Relaxed structures from a DFT study of these cases:
- interstitial N in PdSi (Pnma)
- off-center N on Si's site in PdSi (Pnma)
- off-center N on Pd's site in PdSi (Pnma)

They can include metastable forms and reference structures, such as a clean host or a free molecule. Learned potentials proposed many of the starting structures, and made any amorphous part.

A periodic cell (NPd96Si96), relaxed in r2SCAN:
193
Lattice="-11.1662 10.3421 0 11.1662 10.3421 0 0 10.3421 -12.2719" pbc="T T T"
Si -3.788 16.34 -11.872
Si -3.778 19.822 -11.854
Si -3.788 23.305 -11.872
Si 1.809 12.94 -11.826
Si 1.807 16.384 -11.827
Si -9.367 19.822 -11.823
Si 1.816 19.822 -11.837
Si 7.392 19.822 -11.812
Si 1.807 23.261 -11.827
Si 7.394 23.292 -11.796
Si -3.772 26.695 -11.796
Si 1.809 26.705 -11.826
Pd 0.005 11.219 -11.094
Pd 5.596 14.644 -11.085
Pd -5.57 14.659 -11.085
Pd 0.018 14.672 -11.083
Pd -5.595 18.098 -11.129
Pd 0.025 18.128 -11.112
Pd 5.612 18.09 -11.096
Pd -5.595 21.546 -11.129
Pd 0.025 21.517 -11.112
Pd 5.612 21.555 -11.096
Pd 0.018 24.973 -11.083
Pd 0.005 28.425 -11.094
Pd -2.788 18.032 -10.499
Pd -2.788 21.613 -10.499
Pd -2.773 14.689 -10.354
Pd 2.804 14.663 -10.369
Pd -8.382 18.092 -10.379
Pd 2.826 18.102 -10.382
Pd 8.394 18.096 -10.363
Pd 2.826 21.542 -10.382
Pd 8.394 21.549 -10.363
Pd -8.382 21.553 -10.379
Pd -2.773 24.955 -10.354
Pd 2.804 24.982 -10.369
Si -6.605 19.822 -9.668
Si -0.981 9.48 -9.647
Si -0.99 12.948 -9.643
Si 4.588 12.923 -9.649
Si -6.578 16.38 -9.649
Si -0.978 16.418 -9.649
Si 4.612 16.372 -9.637
Si -0.974 19.822 -9.606
Si 4.637 19.822 -9.648
Si -0.978 23.227 -9.649
Si 4.612 23.273 -9.637
Si -0.99 26.697 -9.643
Si 0.966 11.213 -8.757
Si -10.2 18.09 -8.757
Si -4.661 18.08 -8.825
Si 1.013 18.11 -8.785
Si 6.573 18.086 -8.751
Si 1.013 21.535 -8.785
Si -4.661 21.565 -8.825
Si 6.573 21.559 -8.751
Si 6.594 14.617 -8.741
Si -4.573 14.686 -8.741
Si 0.977 14.678 -8.748
Si 0.977 24.967 -8.748
Pd -3.064 19.822 -8.481
Pd -2.803 9.48 -8.026
Pd 2.741 9.48 -8.037
Pd -2.803 12.947 -8.025
Pd 2.762 12.935 -8.035
Pd -8.404 16.368 -8.035
Pd 2.786 16.384 -8.033
Pd 8.363 16.356 -8.025
Pd -2.798 16.528 -8.017
Pd 2.854 19.822 -8.024
Pd -2.798 23.116 -8.017
Pd 2.786 23.261 -8.033
Pd -0.025 9.48 -7.305
Pd -0.027 12.949 -7.31
Pd 5.563 12.921 -7.309
Pd -5.582 12.953 -7.302
Pd 5.584 16.35 -7.302
Pd -5.603 16.382 -7.309
Pd -0.005 16.418 -7.322
Pd -5.7 19.822 -7.318
Pd 0.161 19.822 -7.326
Pd 5.587 19.822 -7.298
Pd -0.005 23.227 -7.322
Pd -0.027 26.695 -7.31
Si -1.812 7.747 -6.583
Si -1.812 11.213 -6.583
Si 3.747 11.211 -6.581
Si 3.772 14.649 -6.58
Si 9.35 14.59 -6.604
Si -7.394 14.653 -6.58
Si -1.816 14.713 -6.604
Si -7.419 18.092 -6.581
Si 3.806 18.084 -6.571
Si 3.806 21.561 -6.571
Si -1.781 18.26 -6.504
Si -1.781 21.384 -6.504
N -2.62 19.822 -6.373
Si -3.764 9.48 -5.687
Si 1.793 9.48 -5.691
Si 1.8 12.932 -5.698
Si 7.433 12.876 -5.723
Si -3.76 12.959 -5.688
Si 7.406 16.344 -5.688
Si -9.367 16.371 -5.698
Si -3.733 16.427 -5.723
Si 1.82 16.383 -5.698
Si 1.878 19.822 -5.66
Si 1.82 23.261 -5.698
Si -4.029 19.822 -5.363
Pd 0.011 4.266 -4.978
Pd 0.01 7.743 -4.969
Pd -5.548 11.218 -4.961
Pd 0.01 11.218 -4.969
Pd 5.591 11.255 -4.953
Pd 5.605 14.622 -4.967
Pd -5.561 14.681 -4.967
Pd 0.011 14.694 -4.978
Pd -5.575 18.047 -4.953
Pd 5.619 18.085 -4.961
Pd 0.03 18.112 -4.936
Pd 0.03 21.533 -4.936
Pd -2.769 7.743 -4.251
Pd -2.769 11.218 -4.251
Pd 8.394 14.61 -4.25
Pd -2.772 14.693 -4.25
Pd 2.808 7.759 -4.242
Pd 2.808 11.202 -4.242
Pd 2.805 14.649 -4.246
Pd -8.361 14.653 -4.246
Pd 2.824 18.086 -4.229
Pd 2.824 21.559 -4.229
Pd 8.374 11.308 -4.107
Pd -2.793 17.994 -4.107
Si -0.983 6.004 -3.534
Si -6.559 9.48 -3.52
Si -0.979 9.48 -3.529
Si 4.578 9.48 -3.503
Si -6.557 12.947 -3.518
Si 10.196 12.924 -3.478
Si -0.983 12.957 -3.534
Si 4.588 12.952 -3.479
Si -6.579 16.35 -3.479
Si -0.97 16.378 -3.478
Si 4.609 16.356 -3.518
Si -0.99 19.822 -3.478
Si 0.979 4.31 -2.632
Si -4.592 7.751 -2.627
Si 0.978 7.756 -2.637
Si -4.592 11.209 -2.627
Si 0.978 11.205 -2.637
Si 6.543 11.229 -2.574
Si 6.56 14.648 -2.632
Si -4.607 14.655 -2.632
Si 0.979 14.651 -2.632
Si -4.623 18.073 -2.574
Si 0.99 18.092 -2.607
Si 0.99 21.553 -2.607
Pd -2.806 6.016 -1.922
Pd 2.763 6.034 -1.892
Pd -8.39 9.48 -1.898
Pd -2.805 9.48 -1.923
Pd 2.768 9.48 -1.892
Pd 8.358 9.48 -1.862
Pd -8.392 12.937 -1.897
Pd -2.806 12.944 -1.922
Pd 2.763 12.927 -1.892
Pd 2.774 16.365 -1.897
Pd 8.357 12.983 -1.828
Pd -2.809 16.32 -1.828
Pd -0.013 2.598 -1.157
Pd -0.015 6.039 -1.179
Pd -5.6 9.48 -1.189
Pd -0.018 9.48 -1.192
Pd 5.565 9.48 -1.17
Pd -5.612 12.93 -1.185
Pd -0.015 12.922 -1.179
Pd -0.013 16.363 -1.157
Pd 5.555 16.373 -1.185
Pd -0.016 19.822 -1.162
Pd 5.554 12.947 -1.145
Pd -5.612 16.356 -1.145
Si -7.415 7.755 -0.453
Si -1.798 7.752 -0.487
Si -7.415 11.205 -0.453
Si -1.798 11.208 -0.487
Si -1.802 4.342 -0.418
Si 3.765 4.31 -0.43
Si 3.777 7.754 -0.439
Si 3.777 11.206 -0.439
Si 9.353 11.216 -0.433
Si -1.802 14.619 -0.418
Si 3.765 14.651 -0.43
Si -1.813 18.086 -0.433

A periodic cell (NPd96Si95), relaxed in r2SCAN:
192
Lattice="-11.1662 10.3421 0 11.1662 10.3421 0 0 10.3421 -12.2719" pbc="T T T"
Si 1.809 12.933 -11.84
Si -3.773 16.365 -11.836
Si 1.806 16.377 -11.817
Si -9.356 19.824 -11.842
Si -3.773 19.832 -11.836
Si 1.806 19.82 -11.817
Si 7.405 19.797 -11.832
Si 7.398 23.247 -11.837
Si -3.768 23.292 -11.837
Si 1.809 23.264 -11.84
Si -3.761 26.743 -11.832
Si 1.811 26.715 -11.842
Pd 0.017 11.2 -11.103
Pd -5.566 14.635 -11.121
Pd 0.016 14.642 -11.103
Pd -5.565 18.099 -11.127
Pd 0.016 18.099 -11.1
Pd -5.566 21.562 -11.121
Pd 0.016 21.555 -11.103
Pd 0.017 24.997 -11.103
Pd -0.01 28.441 -11.115
Pd 5.599 14.589 -11.018
Pd 5.608 18.099 -11.035
Pd 5.599 21.608 -11.018
Pd -2.768 14.638 -10.392
Pd 2.803 14.645 -10.367
Pd -8.368 18.099 -10.405
Pd -2.77 18.099 -10.395
Pd 8.391 21.532 -10.367
Pd -8.363 21.554 -10.392
Pd -2.768 21.56 -10.392
Pd 2.803 21.552 -10.367
Pd -2.775 25.007 -10.367
Pd 2.803 24.985 -10.392
Pd 2.804 18.099 -10.35
Pd 8.398 18.099 -10.347
Si -6.578 16.369 -9.696
Si -0.97 16.37 -9.656
Si -6.578 19.828 -9.696
Si -0.97 19.827 -9.656
Si -0.99 9.476 -9.647
Si -0.985 12.921 -9.641
Si 4.594 12.893 -9.616
Si 4.608 16.356 -9.623
Si 4.608 19.841 -9.623
Si -0.985 23.276 -9.641
Si 4.594 23.305 -9.616
Si -0.99 26.721 -9.647
Si 0.974 11.206 -8.767
Si -4.592 14.628 -8.791
Si 0.983 14.642 -8.759
Si -10.197 18.099 -8.783
Si -4.593 18.099 -8.799
Si -4.592 21.569 -8.791
Si 0.983 21.556 -8.759
Si 0.974 24.992 -8.767
Si 6.57 14.635 -8.723
Si 0.987 18.099 -8.749
Si 6.575 18.099 -8.727
Si 6.57 21.562 -8.723
Pd 2.762 9.482 -8.068
Pd -8.404 16.373 -8.068
Pd -2.793 16.373 -8.056
Pd -2.793 19.825 -8.056
Pd -2.813 9.495 -8.014
Pd -2.806 12.934 -8.016
Pd 2.774 12.902 -8.011
Pd 2.784 16.358 -8.019
Pd 8.353 16.36 -8.014
Pd 2.784 19.839 -8.019
Pd -2.806 23.263 -8.016
Pd 2.774 23.295 -8.011
Pd -5.599 16.345 -7.409
Pd -5.599 19.852 -7.409
Pd -0.025 9.479 -7.315
Pd -0.014 12.927 -7.3
Pd 5.566 12.892 -7.283
Pd -5.6 12.963 -7.283
Pd -0.006 16.368 -7.31
Pd 5.568 16.369 -7.283
Pd -0.006 19.829 -7.31
Pd 5.568 19.828 -7.283
Pd -0.014 23.27 -7.3
Pd -0.025 26.719 -7.315
Si -1.83 7.757 -6.578
Si -1.818 11.216 -6.564
Si 3.777 11.162 -6.565
Si 3.783 14.627 -6.569
Si 9.349 14.639 -6.564
Si -7.389 14.694 -6.565
Si -1.809 14.659 -6.572
Si -7.423 18.099 -6.638
Si -1.78 18.099 -6.593
Si 3.78 18.099 -6.577
Si -1.809 21.538 -6.572
Si 3.783 21.571 -6.569
Si -3.775 9.499 -5.672
Si 1.797 9.471 -5.71
Si 1.809 12.9 -5.671
Si 7.365 12.868 -5.655
Si -3.802 12.987 -5.655
Si -9.37 16.384 -5.71
Si -3.77 16.399 -5.75
Si 1.827 16.362 -5.686
Si 7.391 16.356 -5.672
Si -3.77 19.798 -5.75
Si 1.827 19.836 -5.686
Si 1.809 23.297 -5.671
Pd -5.498 18.099 -5.277
Pd 0.007 4.311 -4.961
Pd -0.027 7.757 -4.963
Pd -5.566 11.234 -4.95
Pd 0.007 11.202 -4.961
Pd 5.601 14.621 -4.95
Pd 0.018 14.667 -4.956
Pd 0.076 18.099 -4.982
Pd 5.601 18.099 -4.954
Pd 0.018 21.53 -4.956
Pd 5.59 11.046 -4.932
Pd -5.576 14.809 -4.932
Pd 2.753 7.757 -4.291
Pd 2.806 11.167 -4.254
Pd -8.361 14.688 -4.254
Pd -2.723 18.099 -4.333
Pd -2.782 7.757 -4.233
Pd -2.783 11.237 -4.231
Pd 2.816 14.623 -4.24
Pd 8.383 14.619 -4.231
Pd -2.792 14.72 -4.24
Pd 2.829 18.099 -4.239
Pd -2.792 21.477 -4.24
Pd 2.816 21.574 -4.24
Si -0.995 6.025 -3.509
Si -6.557 9.495 -3.515
Si -0.995 9.488 -3.509
Si 4.623 12.847 -3.526
Si -0.99 12.947 -3.517
Si 10.176 12.908 -3.517
Si -6.543 13.008 -3.526
Si -1.004 16.414 -3.507
Si 4.609 16.36 -3.515
Si -1.004 19.783 -3.507
Si 4.756 9.246 -3.322
Si -6.411 16.609 -3.322
N -5.536 18.099 -3.124
Si 0.995 4.325 -2.63
Si -4.601 7.757 -2.62
Si 0.982 7.757 -2.631
Si 6.537 11.085 -2.604
Si -4.606 11.238 -2.619
Si 0.995 11.189 -2.63
Si 6.56 14.617 -2.619
Si 0.988 14.651 -2.629
Si -4.629 14.77 -2.604
Si 0.997 18.099 -2.635
Si 0.988 21.547 -2.629
Pd -2.81 6.021 -1.895
Pd 2.781 6.067 -1.885
Pd 2.781 9.446 -1.885
Pd -8.381 9.497 -1.904
Pd -2.81 9.492 -1.895
Pd 8.379 9.538 -1.856
Pd 2.785 12.882 -1.908
Pd 8.356 12.879 -1.898
Pd -8.381 12.973 -1.908
Pd -2.81 12.976 -1.898
Pd -2.788 16.317 -1.856
Pd 2.785 16.358 -1.904
Pd -0.011 2.588 -1.182
Pd -0.014 6.029 -1.174
Pd -5.597 9.493 -1.182
Pd -0.014 9.484 -1.174
Pd -0.011 12.925 -1.182
Pd 5.567 12.887 -1.179
Pd -5.599 12.969 -1.179
Pd 0.005 16.381 -1.179
Pd 5.57 16.362 -1.182
Pd 0.005 19.817 -1.179
Pd 5.498 5.966 -0.994
Pd 5.498 9.547 -0.994
Si -1.813 4.284 -0.458
Si -7.39 7.757 -0.466
Si -1.805 7.757 -0.455
Si -7.388 11.234 -0.466
Si -1.813 11.229 -0.458
Si 3.778 14.621 -0.466
Si -1.856 18.099 -0.491
Si 3.784 4.318 -0.418
Si 3.79 7.757 -0.382
Si 3.784 11.195 -0.418
Si 9.369 11.198 -0.431
Si -1.797 14.657 -0.431

A periodic cell (NPd95Si96), relaxed in r2SCAN:
192
Lattice="-11.1662 10.3421 0 11.1662 10.3421 0 0 10.3421 -12.2719" pbc="T T T"
Si 1.813 12.929 -11.838
Si -3.778 16.371 -11.834
Si 1.82 16.371 -11.844
Si -9.349 19.824 -11.832
Si -3.778 19.826 -11.834
Si 1.82 19.826 -11.844
Si 7.408 19.846 -11.798
Si -3.775 23.262 -11.831
Si 1.813 23.268 -11.838
Si 7.391 23.277 -11.831
Si -3.758 26.693 -11.798
Si 1.817 26.716 -11.832
Pd 0.023 11.207 -11.098
Pd -5.57 14.643 -11.107
Pd 5.602 14.619 -11.062
Pd 0.018 14.657 -11.106
Pd -5.566 18.099 -11.1
Pd 0.02 18.099 -11.106
Pd 5.607 18.099 -11.079
Pd 0.018 21.541 -11.106
Pd -5.57 21.554 -11.107
Pd 5.602 21.579 -11.062
Pd 0.023 24.99 -11.098
Pd 0.023 28.441 -11.093
Pd 2.808 14.641 -10.377
Pd -2.774 14.658 -10.377
Pd -8.355 18.099 -10.385
Pd -2.765 18.099 -10.388
Pd 2.813 18.099 -10.394
Pd 8.392 18.099 -10.379
Pd -8.359 21.544 -10.379
Pd -2.774 21.539 -10.377
Pd 2.808 21.556 -10.377
Pd 8.398 21.575 -10.358
Pd -2.769 24.965 -10.358
Pd 2.807 24.996 -10.379
Si -0.969 16.377 -9.65
Si -0.969 19.82 -9.65
Si -0.992 9.485 -9.65
Si -0.98 12.937 -9.64
Si 4.601 12.907 -9.628
Si -6.566 16.375 -9.648
Si 4.608 16.367 -9.647
Si -6.566 19.822 -9.648
Si 4.608 19.83 -9.647
Si -0.98 23.26 -9.64
Si 4.601 23.29 -9.628
Si -0.992 26.712 -9.65
Si 0.981 11.202 -8.761
Si 0.99 14.646 -8.765
Si -4.611 14.691 -8.755
Si -10.188 18.099 -8.758
Si -4.576 18.099 -8.78
Si 1 18.099 -8.766
Si 6.564 18.099 -8.753
Si -4.611 21.507 -8.755
Si 0.99 21.552 -8.765
Si 0.981 24.995 -8.761
Si 6.561 14.62 -8.739
Si 6.561 21.577 -8.739
Pd -2.827 9.494 -8.035
Pd 2.767 9.453 -8.036
Pd 2.778 12.903 -8.018
Pd -2.812 12.956 -8.018
Pd -8.399 16.403 -8.036
Pd -2.796 16.381 -8.036
Pd 2.789 16.365 -8.037
Pd 8.34 16.361 -8.035
Pd -2.796 19.817 -8.036
Pd 2.789 19.833 -8.037
Pd -2.812 23.242 -8.018
Pd 2.778 23.295 -8.018
Pd -0.046 9.485 -7.322
Pd -0.017 12.932 -7.309
Pd 5.561 12.879 -7.289
Pd -5.606 12.976 -7.289
Pd 0.003 16.37 -7.314
Pd 5.564 16.368 -7.302
Pd -5.598 16.471 -7.301
Pd -5.598 19.727 -7.301
Pd 0.003 19.827 -7.314
Pd 5.564 19.829 -7.302
Pd -0.017 23.265 -7.309
Pd -0.046 26.712 -7.322
Si -1.846 7.757 -6.589
Si 3.789 11.144 -6.582
Si -1.829 11.221 -6.58
Si 3.781 14.633 -6.58
Si 9.337 14.634 -6.58
Si -7.377 14.711 -6.582
Si -1.815 14.674 -6.563
Si -1.774 18.099 -6.587
Si 3.779 18.099 -6.584
Si -1.815 21.524 -6.563
Si 3.781 21.564 -6.58
Si -7.337 18.099 -6.495
Si -3.78 9.493 -5.69
Si 1.769 9.494 -5.727
Si 1.81 12.915 -5.689
Si 7.365 12.886 -5.679
Si -3.801 12.97 -5.679
Si -9.398 16.361 -5.727
Si -3.765 16.426 -5.689
Si 1.831 16.365 -5.695
Si 7.386 16.362 -5.69
Si -3.765 19.772 -5.689
Si 1.831 19.832 -5.695
Si 1.81 23.283 -5.689
Pd -0.003 4.312 -4.974
Pd -0.053 7.757 -4.971
Pd 5.591 11.038 -4.951
Pd -5.57 11.223 -4.961
Pd -0.003 11.201 -4.974
Pd 0.032 14.647 -4.97
Pd 5.596 14.633 -4.961
Pd -5.575 14.817 -4.951
Pd 0.069 18.099 -4.967
Pd 5.599 18.099 -4.962
Pd 0.032 21.55 -4.97
Pd 2.656 7.757 -4.311
Pd 2.791 11.194 -4.263
Pd -8.375 14.661 -4.263
Pd -2.659 18.099 -4.272
Pd -2.791 7.757 -4.237
Pd -2.792 11.231 -4.239
Pd 2.821 14.63 -4.241
Pd 8.374 14.624 -4.239
Pd -2.767 14.655 -4.236
Pd 2.821 18.099 -4.238
Pd -2.767 21.543 -4.236
Pd 2.821 21.567 -4.241
Si 4.597 9.253 -3.575
Si -6.569 16.602 -3.575
N -5.659 18.099 -3.639
Si -1.01 6.019 -3.512
Si -6.561 9.488 -3.514
Si -1.01 9.494 -3.512
Si -0.982 12.931 -3.513
Si 4.613 12.862 -3.537
Si 10.184 12.924 -3.513
Si -6.553 12.993 -3.537
Si -0.945 16.367 -3.507
Si 4.605 16.367 -3.514
Si -0.945 19.83 -3.507
Si 6.531 11.159 -2.652
Si -4.635 14.696 -2.652
Si 0.983 4.321 -2.635
Si -4.607 7.757 -2.622
Si 0.94 7.757 -2.621
Si -4.613 11.229 -2.625
Si 0.983 11.192 -2.635
Si 0.993 14.649 -2.629
Si 6.553 14.626 -2.625
Si 1.007 18.099 -2.618
Si 0.993 21.548 -2.629
Si -4.407 18.099 -2.449
Pd -2.823 6.018 -1.896
Pd 2.809 6.06 -1.92
Pd -8.379 9.494 -1.895
Pd -2.823 9.495 -1.896
Pd 2.809 9.453 -1.92
Pd 8.364 9.507 -1.896
Pd 2.784 12.886 -1.905
Pd 8.355 12.905 -1.895
Pd -8.382 12.969 -1.905
Pd -2.811 12.95 -1.895
Pd -2.803 16.348 -1.896
Pd 2.787 16.361 -1.895
Pd -0.012 2.588 -1.181
Pd -0.014 6.032 -1.178
Pd -5.602 9.489 -1.177
Pd -0.014 9.481 -1.178
Pd -0.012 12.925 -1.181
Pd 5.567 12.898 -1.182
Pd -5.599 12.957 -1.182
Pd -0.011 16.378 -1.169
Pd 5.564 16.366 -1.177
Pd -0.011 19.819 -1.169
Pd 5.595 9.527 -1.105
Pd -5.571 16.328 -1.105
Si -1.811 7.757 -0.456
Si 3.809 7.757 -0.451
Si -7.388 11.23 -0.455
Si 3.778 14.625 -0.455
Si -1.815 4.299 -0.446
Si 3.779 4.334 -0.441
Si -7.391 7.757 -0.448
Si -1.815 11.215 -0.446
Si 3.779 11.18 -0.441
Si 9.367 11.219 -0.424
Si -1.799 14.636 -0.424
Si -1.79 18.099 -0.438

A periodic cell (NPd95Si96), relaxed in r2SCAN:
192
Lattice="-11.1662 10.3421 0 11.1662 10.3421 0 0 10.3421 -12.2719" pbc="T T T"
Si 1.828 19.824 -11.856
Si 1.808 12.923 -11.836
Si -3.771 16.371 -11.835
Si 1.801 16.367 -11.815
Si -9.347 19.822 -11.831
Si -3.777 19.836 -11.845
Si 7.394 19.84 -11.807
Si -3.782 23.258 -11.818
Si 1.817 23.267 -11.843
Si 7.386 23.27 -11.834
Si -3.756 26.688 -11.782
Si 1.819 26.712 -11.828
Pd 0.021 11.201 -11.097
Pd 0.015 14.65 -11.107
Pd 5.603 14.622 -11.061
Pd -5.568 14.654 -11.088
Pd -5.564 18.091 -11.097
Pd 0.026 18.103 -11.111
Pd 5.605 18.091 -11.075
Pd -5.571 21.548 -11.102
Pd 0.023 21.539 -11.106
Pd 5.599 21.552 -11.09
Pd 0.025 24.986 -11.097
Pd 0.02 28.44 -11.091
Pd -2.78 14.645 -10.392
Pd 2.805 14.63 -10.363
Pd -8.36 18.099 -10.379
Pd -2.752 18.118 -10.418
Pd 2.813 18.101 -10.382
Pd 8.388 18.103 -10.373
Pd -8.361 21.543 -10.376
Pd -2.774 21.533 -10.37
Pd 2.814 21.556 -10.387
Pd 8.39 21.568 -10.366
Pd 2.809 24.986 -10.381
Pd -2.77 24.956 -10.347
Si -0.978 16.376 -9.662
Si -0.997 9.485 -9.647
Si -0.986 12.935 -9.64
Si 4.602 12.903 -9.624
Si -6.569 16.376 -9.642
Si 4.605 16.364 -9.637
Si -6.566 19.811 -9.646
Si -0.957 19.818 -9.646
Si 4.608 19.828 -9.643
Si -0.979 23.252 -9.639
Si 4.616 23.283 -9.633
Si -0.996 26.712 -9.65
Si 0.972 11.213 -8.76
Si 0.983 14.642 -8.763
Si -10.194 18.106 -8.755
Si -4.536 18.079 -8.79
Si 0.999 18.098 -8.764
Si 0.999 21.548 -8.767
Si 0.976 24.989 -8.764
Si 6.561 14.613 -8.73
Si -4.589 14.749 -8.711
Si 6.565 18.1 -8.746
Si -4.611 21.487 -8.748
Si 6.557 21.587 -8.743
Pd -2.767 16.387 -8.072
Pd -2.831 9.504 -8.031
Pd 2.761 9.471 -8.033
Pd 2.776 12.896 -8.016
Pd -2.817 12.953 -8.029
Pd -8.41 16.379 -8.043
Pd 2.788 16.362 -8.034
Pd 8.339 16.358 -8.031
Pd -2.787 19.804 -8.033
Pd 2.791 19.837 -8.033
Pd -2.811 23.227 -8.01
Pd 2.784 23.285 -8.027
Pd -0.054 9.501 -7.318
Pd -0.035 12.948 -7.308
Pd 5.561 12.863 -7.285
Pd -5.595 13.001 -7.291
Pd 0.005 16.369 -7.318
Pd 5.566 16.367 -7.298
Pd -5.624 16.549 -7.279
Pd -5.6 19.689 -7.305
Pd 0.01 19.819 -7.311
Pd 5.567 19.835 -7.302
Pd -0.012 23.261 -7.31
Pd -0.05 26.714 -7.322
Si -1.847 7.762 -6.592
Si 3.786 11.145 -6.572
Si -1.85 11.242 -6.575
Si 3.784 14.63 -6.579
Si 9.337 14.627 -6.582
Si -7.374 14.696 -6.587
Si -1.862 14.709 -6.555
Si -1.765 18.051 -6.589
Si 3.782 18.096 -6.584
Si -1.801 21.512 -6.563
Si 3.792 21.569 -6.58
Si -7.44 18.102 -6.525
Si -3.778 9.508 -5.687
Si 1.751 9.521 -5.705
Si 1.793 12.938 -5.7
Si 7.363 12.876 -5.675
Si -3.791 13.058 -5.672
Si -9.412 16.364 -5.726
Si 1.831 16.363 -5.693
Si 7.388 16.361 -5.687
Si -3.728 19.776 -5.713
Si 1.838 19.832 -5.695
Si 1.818 23.288 -5.691
Si -4.648 17.249 -5.221
Pd -0.003 4.306 -4.974
Pd -0.052 7.767 -4.972
Pd 5.599 10.992 -4.957
Pd -5.56 11.236 -4.967
Pd -0.021 11.229 -4.971
Pd 5.598 14.627 -4.959
Pd 0.022 14.657 -4.981
Pd 0.077 18.101 -4.966
Pd 5.601 18.099 -4.961
Pd 0.039 21.546 -4.968
Pd -5.568 14.841 -4.948
Pd 2.665 7.758 -4.304
Pd 2.778 11.242 -4.264
Pd -8.377 14.686 -4.255
Pd -2.626 18.095 -4.251
Pd -2.794 7.761 -4.242
Pd -2.795 11.258 -4.243
Pd 2.822 14.627 -4.24
Pd 8.373 14.619 -4.243
Pd -2.737 14.699 -4.213
Pd 2.829 18.1 -4.236
Pd -2.76 21.53 -4.235
Pd 2.826 21.569 -4.243
N -5.601 17.943 -3.796
Si 4.606 9.195 -3.643
Si -1.012 6.02 -3.518
Si -6.557 9.496 -3.521
Si -1.014 9.511 -3.519
Si 4.623 12.844 -3.541
Si 10.184 12.918 -3.515
Si -6.553 12.995 -3.544
Si -1.019 12.966 -3.519
Si -0.95 16.369 -3.51
Si 4.608 16.366 -3.513
Si -0.936 19.835 -3.499
Si -6.615 16.452 -3.437
Si 6.534 11.157 -2.655
Si -4.614 14.691 -2.658
Si 0.966 4.314 -2.633
Si -4.604 7.759 -2.621
Si 0.927 7.763 -2.626
Si -4.613 11.236 -2.632
Si 0.989 11.195 -2.632
Si 0.993 14.648 -2.633
Si 6.554 14.627 -2.626
Si 1.016 18.093 -2.617
Si 1.001 21.545 -2.627
Si -4.42 18.064 -2.423
Pd -2.823 6.017 -1.904
Pd 2.762 6.056 -1.874
Pd 2.826 9.433 -1.943
Pd -8.374 9.495 -1.895
Pd -2.824 9.504 -1.906
Pd 8.362 9.508 -1.89
Pd -2.817 12.95 -1.872
Pd 2.789 12.895 -1.902
Pd 8.354 12.901 -1.9
Pd -8.382 12.965 -1.906
Pd -2.793 16.343 -1.875
Pd 2.792 16.358 -1.893
Pd -0.016 2.578 -1.181
Pd -0.028 6.034 -1.176
Pd -5.6 9.492 -1.18
Pd -0.014 9.489 -1.181
Pd 5.586 9.468 -1.162
Pd -0.01 12.925 -1.185
Pd 5.569 12.902 -1.18
Pd -5.601 12.957 -1.183
Pd -0.005 16.375 -1.171
Pd 5.568 16.367 -1.173
Pd -0.006 19.811 -1.169
Pd -5.59 16.326 -1.098
Si -1.817 4.294 -0.451
Si -1.808 7.763 -0.471
Si -7.387 11.229 -0.451
Si 3.781 11.168 -0.462
Si 3.765 4.313 -0.415
Si -7.387 7.755 -0.447
Si 3.797 7.758 -0.437
Si -1.814 11.212 -0.442
Si 9.362 11.214 -0.425
Si -1.795 14.63 -0.411
Si 3.787 14.626 -0.448
Si -1.792 18.1 -0.433
